Relaxed structures: F-43m SiC(110) on F-43m SiGe(110)

3 cells of SiC(110) on 2 of SiGe(110), with [1-1-2] along [001]; the film is strained by +3.8% and +3.8% in the plane and −0.9% along its normal. The learned potential PET-MAD placed the film on the substrate, for up to three pairs of terminations. DFT then relaxed up to 6 Å on each side of the interface, with the rest of the substrate held and the rest of the film rigid, and the same atoms of each slab alone.

The interface (36 C, 24 Ge, 4 H and 60 Si atoms), relaxed in r2SCAN+rVV10:
124
Lattice="0 5.5305 0 -7.8213 0 0 0 0 56" pbc="T T F"
H -7.807 0.519 7.505
H -3.897 0.519 7.505
H -5.859 3.64 7.475
H -1.949 3.64 7.475
Si -7.814 1.399 8.713
Si -3.903 1.399 8.713
Ge -5.858 2.748 8.728
Ge -1.948 2.748 8.728
Ge -7.814 0.002 10.648
Ge -3.903 0.002 10.648
Si -5.86 4.153 10.647
Si -1.95 4.153 10.647
Si -7.819 1.384 12.6
Si -3.908 1.384 12.6
Ge -5.862 2.767 12.602
Ge -1.952 2.767 12.602
Ge -3.911 0 14.556
Ge 0 0 14.556
Si -5.866 4.148 14.556
Si -1.955 4.148 14.556
Si -3.911 1.383 16.511
Si 0 1.383 16.511
Ge -5.866 2.765 16.511
Ge -1.955 2.765 16.511
Ge -3.911 0 18.467
Ge 0 0 18.467
Si -5.866 4.148 18.467
Si -1.955 4.148 18.467
Si -3.911 1.383 20.422
Si 0 1.383 20.422
Ge -5.866 2.765 20.422
Ge -1.955 2.765 20.422
Ge -3.911 0 22.377
Ge 0 0 22.377
Si -5.866 4.148 22.377
Si -1.955 4.148 22.377
Si -3.911 1.383 24.333
Si 0 1.383 24.333
Ge -5.866 2.765 24.333
Ge -1.955 2.765 24.333
Ge -3.883 5.52 26.221
Si -1.982 4.125 26.28
Si -5.848 4.165 26.325
Ge -0.028 5.502 26.309
Si -3.912 1.304 28.172
Si -0.026 1.482 28.174
Ge -5.832 2.66 28.204
Ge -1.97 2.861 28.313
Ge -4.15 5.224 29.918
Si -1.923 4.535 30.152
Ge -0.502 0.925 30.414
Si -5.464 3.304 30.471
C -4.316 2.345 31.814
C -6.961 0.394 31.896
Si -5.009 0.564 31.87
Si -2.263 2.206 31.857
C -1.526 3.932 31.891
Si -7.38 4.059 31.923
Si -7.555 1.316 33.42
C -1.685 1.269 33.406
Si -4.91 3.213 33.402
C -4.277 5.042 33.353
Si -2.304 4.978 33.352
C -6.84 3.122 33.456
C -6.872 0.382 34.929
Si -4.919 0.416 34.908
C -4.256 2.248 34.915
Si -2.325 2.23 34.92
Si -7.527 4.079 34.934
C -1.659 4.06 34.903
C -1.655 1.306 36.444
Si -4.921 3.172 36.445
C -4.263 5.007 36.436
Si -2.315 5.002 36.435
Si -7.528 1.32 36.451
C -6.87 3.152 36.457
C -6.869 0.389 37.971
Si -4.922 0.4 37.971
C -4.262 2.232 37.971
Si -2.315 2.243 37.971
Si -7.529 4.087 37.971
C -1.655 4.076 37.971
Si -7.529 1.321 39.494
C -1.655 1.31 39.494
C -6.869 3.154 39.494
Si -4.922 3.165 39.494
C -4.262 4.997 39.494
Si -2.315 5.008 39.494
C -6.869 0.389 41.018
Si -4.922 0.4 41.018
C -4.262 2.232 41.018
Si -2.315 2.243 41.018
Si -7.529 4.087 41.018
C -1.655 4.076 41.018
Si -7.529 1.321 42.541
C -1.655 1.31 42.541
C -6.869 3.154 42.541
Si -4.922 3.165 42.541
C -4.262 4.997 42.541
Si -2.315 5.008 42.541
C -6.867 0.383 44.065
Si -4.92 0.396 44.064
C -4.26 2.227 44.065
Si -2.313 2.24 44.064
Si -7.527 4.083 44.064
C -1.653 4.07 44.065
Si -7.532 1.323 45.566
C -1.66 1.313 45.587
C -6.874 3.157 45.587
Si -4.925 3.167 45.566
C -4.267 5 45.587
Si -2.318 5.01 45.566
C -6.847 0.354 47.143
C -4.24 2.197 47.143
C -1.633 4.041 47.143
Si -4.923 0.398 47.161
Si -2.316 2.241 47.161
Si -7.53 4.085 47.161
Si -7.661 1.502 48.355
Si -5.054 3.346 48.355
Si -2.447 5.189 48.355
C -1.603 1.233 48.547
C -6.817 3.076 48.547
C -4.21 4.92 48.547

The strained slab of F-43m SiC(110) alone (36 C and 36 Si atoms), relaxed in r2SCAN+rVV10:
72
Lattice="0 5.5305 0 -7.8213 0 0 0 0 30.24" pbc="T T F"
C -6.827 0.307 6.81
C -4.22 2.15 6.81
C -1.612 3.994 6.81
Si -5.05 0.56 6.993
Si -2.443 2.404 6.993
Si -7.657 4.247 6.993
Si -7.535 1.308 8.201
C -1.639 1.266 8.227
C -6.853 3.11 8.226
Si -4.927 3.152 8.201
C -4.246 4.954 8.226
Si -2.32 4.995 8.201
C -6.885 0.39 9.786
Si -4.936 0.4 9.793
C -4.278 2.234 9.786
Si -2.329 2.244 9.793
Si -7.544 4.087 9.793
C -1.671 4.078 9.786
Si -7.536 1.31 11.304
C -1.663 1.3 11.306
C -6.877 3.144 11.306
Si -4.929 3.154 11.304
C -4.27 4.987 11.306
Si -2.322 4.997 11.304
C -6.878 0.382 12.835
Si -4.931 0.393 12.835
C -4.271 2.225 12.835
Si -2.324 2.236 12.835
Si -7.538 4.08 12.835
C -1.664 4.069 12.835
Si -7.538 1.315 14.358
C -1.664 1.304 14.358
C -6.878 3.147 14.358
Si -4.931 3.158 14.358
C -4.271 4.991 14.358
Si -2.324 5.001 14.358
C -6.878 0.382 15.882
Si -4.931 0.393 15.882
C -4.271 2.225 15.882
Si -2.324 2.236 15.882
Si -7.538 4.08 15.882
C -1.664 4.069 15.882
Si -7.538 1.315 17.405
C -1.664 1.304 17.405
C -6.878 3.147 17.405
Si -4.931 3.158 17.405
C -4.271 4.991 17.405
Si -2.324 5.001 17.405
C -6.876 0.376 18.929
Si -4.929 0.389 18.928
C -4.269 2.22 18.929
Si -2.322 2.233 18.928
Si -7.536 4.076 18.928
C -1.662 4.063 18.929
Si -7.541 1.317 20.43
Si -4.934 3.16 20.43
Si -2.327 5.003 20.43
C -1.669 1.307 20.451
C -6.883 3.15 20.451
C -4.276 4.994 20.451
C -6.856 0.347 22.007
Si -4.932 0.391 22.025
C -4.249 2.191 22.007
Si -2.325 2.234 22.025
C -1.642 4.034 22.007
Si -7.539 4.078 22.025
Si -7.67 1.496 23.219
Si -5.063 3.339 23.219
Si -2.456 5.183 23.219
C -1.612 1.226 23.411
C -6.826 3.07 23.411
C -4.219 4.913 23.411
